Relaxed surfaces of Zr4Rh2N (Fd-3m)

Miller indices refer to the conventional cell with roughly a = 12.4 Å. A slab's termination, or an adsorbate's site, needn't be the most stable one. Unless it was free, the lattice is the bulk crystal's, which may come from another functional.

A (110) slab (8 N, 16 Rh and 32 Zr atoms), relaxed in r2SCAN with the first 28 atoms held:
56
Lattice="8.7633 0 0 0 12.3932 0 0 0 22.1632" pbc="T T F"
Zr 0 0 10.282
Zr 4.382 0 10.282
Zr 6.572 2.381 10.282
Rh 0.591 2.681 10.282
Rh 3.791 2.681 10.282
Zr 2.191 5.479 10.282
N 0 6.197 10.282
N 4.382 6.197 10.282
Zr 6.572 6.914 10.282
Rh 4.972 9.713 10.282
Rh 8.173 9.713 10.282
Zr 2.191 10.012 10.282
Rh 2.191 0.418 11.882
Zr 4.97 4.647 11.884
Zr 8.175 4.647 11.884
Zr 0.588 7.746 11.884
Zr 3.794 7.746 11.884
Rh 6.572 11.975 11.882
Zr 2.191 3.098 12.472
N 6.572 3.098 12.472
N 2.191 9.295 12.472
Zr 6.572 9.295 12.472
Zr 4.97 1.549 13.06
Zr 8.175 1.549 13.06
Rh 2.191 5.779 13.063
Rh 6.572 6.614 13.063
Zr 0.588 10.844 13.06
Zr 3.794 10.844 13.06
Zr 5.015 1.649 7.649
Zr 8.13 1.649 7.649
Zr 0.633 10.744 7.649
Zr 3.748 10.744 7.649
Rh 2.191 5.581 7.685
Rh 6.572 6.812 7.685
N 6.572 3.151 8.066
N 2.191 9.242 8.066
Zr 2.191 2.954 8.257
Zr 6.572 9.439 8.257
Rh 2.191 0.241 8.463
Rh 6.572 12.152 8.463
Zr 4.981 4.697 8.637
Zr 8.164 4.697 8.637
Zr 0.599 7.697 8.637
Zr 3.782 7.697 8.637
N 0 0 14.44
N 4.382 0 14.44
Rh 0.486 3.616 14.425
Rh 3.896 3.616 14.425
Rh 4.868 8.778 14.425
Rh 8.277 8.778 14.425
Zr 6.572 3.694 14.54
Zr 2.191 8.699 14.54
Zr 2.191 0.635 14.566
Zr 0 6.197 14.589
Zr 4.382 6.197 14.589
Zr 6.572 11.758 14.566

A (110) slab (8 N, 16 Rh and 32 Zr atoms), relaxed in r2SCAN with the first 28 atoms held:
56
Lattice="8.7633 0 0 0 12.3932 0 0 0 22.1632" pbc="T T F"
Zr 5.015 1.649 6.399
Zr 8.13 1.649 6.399
Rh 2.191 5.581 6.435
Rh 6.572 6.812 6.435
Zr 0.633 10.744 6.399
Zr 3.748 10.744 6.399
N 6.572 3.151 6.816
N 2.191 9.242 6.816
Zr 2.191 2.954 7.007
Zr 6.572 9.439 7.007
Rh 2.191 0.241 7.213
Rh 6.572 12.152 7.213
Zr 4.981 4.697 7.387
Zr 8.164 4.697 7.387
Zr 0.599 7.697 7.387
Zr 3.782 7.697 7.387
Zr 0 0 9.032
Zr 4.382 0 9.032
Zr 6.572 2.381 9.032
Rh 0.591 2.681 9.032
Rh 3.791 2.681 9.032
Zr 2.191 5.479 9.032
N 0 6.197 9.032
N 4.382 6.197 9.032
Zr 6.572 6.914 9.032
Rh 4.972 9.713 9.032
Rh 8.173 9.713 9.032
Zr 2.191 10.012 9.032
Zr 4.956 4.659 10.634
Zr 8.189 4.659 10.634
Zr 0.574 7.734 10.634
Zr 3.808 7.734 10.634
Rh 2.191 0.474 10.695
Rh 6.572 11.919 10.695
N 6.572 3.097 11.183
Zr 2.191 3.153 11.232
Zr 6.572 9.24 11.232
N 2.191 9.297 11.183
Zr 4.935 1.554 11.809
Zr 8.21 1.554 11.809
Zr 0.553 10.84 11.809
Zr 3.829 10.84 11.809
Rh 2.191 5.887 11.868
Rh 6.572 6.506 11.868
N 0 0 13.2
N 4.382 0 13.2
Rh 0.49 3.62 13.191
Rh 3.892 3.62 13.191
Zr 6.572 3.696 13.249
Zr 2.191 8.697 13.249
Rh 4.871 8.773 13.191
Rh 8.274 8.773 13.191
Zr 2.191 0.621 13.32
Zr 6.572 11.772 13.32
Zr 0 6.197 13.375
Zr 4.382 6.197 13.375

A (110) slab with H added as an adsorbate (1 H, 8 N, 16 Rh and 32 Zr atoms), relaxed in r2SCAN with the first 28 atoms held:
57
Lattice="8.7633 0 0 0 12.3932 0 0 0 22.1632" pbc="T T F"
Zr 2.191 0.635 6.347
Zr 0 6.197 6.324
Zr 4.382 6.197 6.324
Zr 6.572 11.758 6.347
Zr 6.572 3.694 6.374
Zr 2.191 8.699 6.374
N 0 0 6.473
N 4.382 0 6.473
Rh 0.486 3.616 6.488
Rh 3.896 3.616 6.488
Rh 4.868 8.778 6.488
Rh 8.277 8.778 6.488
Zr 4.97 1.549 7.853
Zr 8.175 1.549 7.853
Rh 2.191 5.779 7.85
Rh 6.572 6.614 7.85
Zr 0.588 10.844 7.853
Zr 3.794 10.844 7.853
Zr 2.191 3.098 8.441
N 6.572 3.098 8.441
N 2.191 9.295 8.441
Zr 6.572 9.295 8.441
Rh 2.191 0.418 9.032
Zr 4.97 4.647 9.029
Zr 8.175 4.647 9.029
Zr 0.588 7.746 9.029
Zr 3.794 7.746 9.029
Rh 6.572 11.975 9.032
Zr 6.563 2.396 10.573
Rh 0.528 2.706 10.646
Zr 2.188 5.452 10.645
N 0.019 6.19 10.631
N 4.396 6.213 10.636
Rh 4.943 9.672 10.646
Rh 8.212 9.693 10.649
Zr 2.196 9.991 10.585
Rh 3.84 2.691 10.655
Zr 6.575 6.953 10.653
Zr 4.389 12.373 10.709
Zr 8.749 12.387 10.689
Zr 4.965 4.72 12.267
Zr 8.132 4.705 12.274
Zr 0.597 7.688 12.28
Zr 3.779 7.708 12.311
Rh 2.167 0.244 12.442
Rh 6.575 12.168 12.501
Zr 2.177 2.945 12.632
Zr 6.566 9.454 12.686
N 6.568 3.159 12.843
N 2.165 9.25 12.848
Rh 2.438 5.55 13.236
Rh 6.826 6.796 13.239
Zr 5.011 1.682 13.278
Zr 8.108 1.67 13.279
Zr 0.615 10.733 13.273
Zr 3.702 10.73 13.312
H 4.752 8.946 13.743

A (110) slab with H added as an adsorbate (1 H, 8 N, 16 Rh and 32 Zr atoms), relaxed in r2SCAN with the first 28 atoms held:
57
Lattice="8.7633 0 0 0 12.3932 0 0 0 22.1632" pbc="T T F"
Zr 5.015 1.649 6.399
Zr 8.13 1.649 6.399
Rh 2.191 5.581 6.435
Rh 6.572 6.812 6.435
Zr 0.633 10.744 6.399
Zr 3.748 10.744 6.399
N 6.572 3.151 6.816
N 2.191 9.242 6.816
Zr 2.191 2.954 7.007
Zr 6.572 9.439 7.007
Rh 2.191 0.241 7.213
Rh 6.572 12.152 7.213
Zr 4.981 4.697 7.387
Zr 8.164 4.697 7.387
Zr 0.599 7.697 7.387
Zr 3.782 7.697 7.387
Zr 0 0 9.032
Zr 4.382 0 9.032
Zr 6.572 2.381 9.032
Rh 0.591 2.681 9.032
Rh 3.791 2.681 9.032
Zr 2.191 5.479 9.032
N 0 6.197 9.032
N 4.382 6.197 9.032
Zr 6.572 6.914 9.032
Rh 4.972 9.713 9.032
Rh 8.173 9.713 9.032
Zr 2.191 10.012 9.032
Zr 4.954 4.656 10.649
Zr 8.191 4.656 10.649
Zr 0.561 7.721 10.64
Zr 3.821 7.721 10.64
Rh 2.191 0.471 10.707
Rh 6.572 11.985 10.681
N 6.572 3.105 11.193
Zr 2.191 3.161 11.208
N 2.191 9.283 11.201
Zr 6.572 9.311 11.172
Rh 6.572 6.596 11.72
Zr 4.93 1.564 11.827
Zr 8.215 1.564 11.827
Zr 0.567 10.828 11.846
Zr 3.815 10.828 11.846
Rh 2.191 5.948 12.042
Rh 0.531 3.701 13.107
Rh 3.851 3.701 13.107
N 4.383 0.011 13.211
N 8.762 0.011 13.211
Zr 2.191 8.548 13.204
Rh 4.963 8.831 13.204
Rh 8.182 8.831 13.204
Zr 2.191 0.655 13.323
Zr 6.572 3.732 13.276
Zr 6.572 11.799 13.334
Zr 4.681 6.285 13.457
Zr 8.464 6.285 13.457
H 6.572 5.474 14.496

A (110) slab (8 N, 16 Rh and 32 Zr atoms), relaxed in r2SCAN with the first 28 atoms held:
56
Lattice="8.7633 0 0 0 12.3932 0 0 0 22.1632" pbc="T T F"
Zr 2.191 0.635 6.347
Zr 0 6.197 6.324
Zr 4.382 6.197 6.324
Zr 6.572 11.758 6.347
Zr 6.572 3.694 6.374
Zr 2.191 8.699 6.374
N 0 0 6.473
N 4.382 0 6.473
Rh 0.486 3.616 6.488
Rh 3.896 3.616 6.488
Rh 4.868 8.778 6.488
Rh 8.277 8.778 6.488
Zr 4.97 1.549 7.853
Zr 8.175 1.549 7.853
Rh 2.191 5.779 7.85
Rh 6.572 6.614 7.85
Zr 0.588 10.844 7.853
Zr 3.794 10.844 7.853
Zr 2.191 3.098 8.441
N 6.572 3.098 8.441
N 2.191 9.295 8.441
Zr 6.572 9.295 8.441
Rh 2.191 0.418 9.032
Zr 4.97 4.647 9.029
Zr 8.175 4.647 9.029
Zr 0.588 7.746 9.029
Zr 3.794 7.746 9.029
Rh 6.572 11.975 9.032
Zr 6.565 2.395 10.575
Rh 0.525 2.722 10.642
Zr 2.187 5.447 10.648
N 0.018 6.192 10.633
N 4.401 6.2 10.633
Zr 6.568 6.946 10.648
Rh 4.908 9.669 10.642
Zr 2.184 9.997 10.575
Zr 0.013 0.018 10.701
Rh 3.843 2.688 10.659
Rh 8.224 9.702 10.66
Zr 4.396 12.372 10.703
Zr 4.96 4.714 12.271
Zr 8.126 4.702 12.282
Zr 0.579 7.677 12.272
Zr 3.742 7.688 12.284
Rh 2.193 0.21 12.482
Rh 6.574 12.178 12.484
Zr 2.174 2.929 12.633
Zr 6.552 9.462 12.632
N 6.567 3.165 12.851
N 2.184 9.225 12.852
Rh 2.422 5.528 13.24
Rh 6.809 6.861 13.241
Zr 5.017 1.681 13.281
Zr 8.112 1.67 13.289
Zr 0.633 10.709 13.28
Zr 3.727 10.721 13.291

A (110) slab (8 N, 16 Rh and 32 Zr atoms), relaxed in HSE06+D4 with the first 28 atoms held:
56
Lattice="8.7633 0 0 0 12.3932 0 0 0 22.1632" pbc="T T F"
Zr 2.191 0.635 6.347
Zr 0 6.197 6.324
Zr 4.382 6.197 6.324
Zr 6.572 11.758 6.347
Zr 6.572 3.694 6.374
Zr 2.191 8.699 6.374
N 0 0 6.473
N 4.382 0 6.473
Rh 0.486 3.616 6.488
Rh 3.896 3.616 6.488
Rh 4.868 8.778 6.488
Rh 8.277 8.778 6.488
Zr 4.97 1.549 7.853
Zr 8.175 1.549 7.853
Rh 2.191 5.779 7.85
Rh 6.572 6.614 7.85
Zr 0.588 10.844 7.853
Zr 3.794 10.844 7.853
Zr 2.191 3.098 8.441
N 6.572 3.098 8.441
N 2.191 9.295 8.441
Zr 6.572 9.295 8.441
Rh 2.191 0.418 9.032
Zr 4.97 4.647 9.029
Zr 8.175 4.647 9.029
Zr 0.588 7.746 9.029
Zr 3.794 7.746 9.029
Rh 6.572 11.975 9.032
Zr 6.565 2.4 10.54
Zr 2.183 9.993 10.54
Rh 0.488 2.72 10.587
Rh 3.887 2.691 10.594
Zr 2.186 5.458 10.606
N 0.023 6.192 10.611
N 4.404 6.201 10.611
Zr 6.568 6.935 10.606
Rh 4.871 9.672 10.587
Rh 8.268 9.701 10.594
Zr 0.011 0.018 10.686
Zr 4.395 12.373 10.686
Zr 4.952 4.707 12.211
Zr 8.124 4.708 12.223
Zr 0.57 7.687 12.211
Zr 3.743 7.685 12.224
Rh 2.191 0.161 12.401
Rh 6.573 12.231 12.403
Zr 2.181 2.912 12.502
Zr 6.562 9.482 12.502
N 6.567 3.183 12.801
N 2.185 9.211 12.802
Zr 5.035 1.695 13.234
Zr 8.101 1.687 13.236
Rh 2.452 5.495 13.179
Rh 6.836 6.898 13.179
Zr 0.653 10.698 13.235
Zr 3.719 10.707 13.237

A (110) slab with H added as an adsorbate (1 H, 8 N, 16 Rh and 32 Zr atoms), relaxed in HSE06+D4 with the first 28 atoms held:
57
Lattice="8.7633 0 0 0 12.3932 0 0 0 22.1632" pbc="T T F"
Zr 2.191 0.635 6.347
Zr 0 6.197 6.324
Zr 4.382 6.197 6.324
Zr 6.572 11.758 6.347
Zr 6.572 3.694 6.374
Zr 2.191 8.699 6.374
N 0 0 6.473
N 4.382 0 6.473
Rh 0.486 3.616 6.488
Rh 3.896 3.616 6.488
Rh 4.868 8.778 6.488
Rh 8.277 8.778 6.488
Zr 4.97 1.549 7.853
Zr 8.175 1.549 7.853
Rh 2.191 5.779 7.85
Rh 6.572 6.614 7.85
Zr 0.588 10.844 7.853
Zr 3.794 10.844 7.853
Zr 2.191 3.098 8.441
N 6.572 3.098 8.441
N 2.191 9.295 8.441
Zr 6.572 9.295 8.441
Rh 2.191 0.418 9.032
Zr 4.97 4.647 9.029
Zr 8.175 4.647 9.029
Zr 0.588 7.746 9.029
Zr 3.794 7.746 9.029
Rh 6.572 11.975 9.032
Zr 6.562 2.402 10.538
Zr 2.198 9.986 10.549
Rh 0.492 2.709 10.591
Rh 3.88 2.695 10.592
Zr 2.184 5.464 10.604
N 0.019 6.192 10.61
N 4.392 6.217 10.614
Zr 6.573 6.939 10.607
Rh 4.896 9.682 10.587
Rh 8.262 9.691 10.585
Zr 4.386 12.377 10.694
Zr 8.756 12.389 10.674
Zr 4.952 4.716 12.21
Zr 8.125 4.713 12.217
Zr 0.589 7.697 12.219
Zr 3.776 7.704 12.25
Rh 2.173 0.189 12.371
Rh 6.579 12.22 12.42
Zr 2.182 2.929 12.502
Zr 6.57 9.476 12.54
N 6.566 3.174 12.793
N 2.164 9.236 12.805
Zr 5.03 1.696 13.233
Zr 8.098 1.687 13.225
Rh 2.457 5.524 13.18
Rh 6.824 6.806 13.174
Zr 0.627 10.72 13.225
Zr 3.69 10.711 13.261
H 4.786 8.934 13.638
